Relaxed structures: RbNaClI

Films of RbNaClI with (110) faces were cut to different thicknesses. Each has the bulk's composition, and bare surfaces. Indices refer to the conventional cell of the ordered crystal (P4mm). The in-plane lattice was held at the bulk's, and all atoms relaxed.

RbNaClI (P4mm), relaxed in PBE (GPAW):
{"group": "P4mm", "cell": {"a": 4.564, "c": 7.561}, "sites": [["Cl", "1a", 0, 0, 0.0606], ["I", "1b", 0.5, 0.5, 0.4989], ["Na", "1a", 0, 0, 0.4159], ["Rb", "1b", 0.5, 0.5, 0.9914]]}

The (110) surface of RbNaClI (P4mm), 6.5 Å film, relaxed in PBE (GPAW):
8
Lattice="7.5618 0 0 0 6.4551 0 0 0 16.2294" pbc="T T F"
Rb 0.048 0 6.432
I 3.791 0 6.364
Cl 7.083 3.228 6.568
Na 4.453 3.228 6.808
Na 4.453 0 9.421
Cl 7.083 0 9.661
Rb 0.048 3.228 9.797
I 3.791 3.228 9.865

The (110) surface of RbNaClI (P4mm), 9.7 Å film, relaxed in PBE (GPAW):
12
Lattice="7.5618 0 0 0 6.4551 0 0 0 19.4587" pbc="T T F"
Rb 0.046 0 6.46
I 3.799 0 6.499
Cl 7.101 3.228 6.47
Na 4.477 3.228 6.692
Na 4.388 0 9.729
Cl 7.092 0 9.729
Rb 0.05 3.228 9.729
I 3.748 3.228 9.729
Na 4.477 3.228 12.767
Rb 0.046 0 12.999
I 3.799 0 12.96
Cl 7.101 3.228 12.988

The (110) surface of RbNaClI (P4mm), 12.9 Å film, relaxed in PBE (GPAW):
16
Lattice="7.5618 0 0 0 6.4551 0 0 0 22.6881" pbc="T T F"
Rb 0.029 0 6.414
I 3.78 0 6.489
Cl 7.079 3.228 6.477
Na 4.459 3.228 6.761
Na 4.423 0 9.653
Cl 7.118 0 9.673
Rb 0.071 3.228 9.728
I 3.789 3.228 9.817
I 3.789 0 12.871
Rb 0.071 0 12.96
Na 4.423 3.228 13.035
Cl 7.118 3.228 13.015
Na 4.459 0 15.927
Cl 7.079 0 16.211
I 3.78 3.228 16.199
Rb 0.029 3.228 16.274
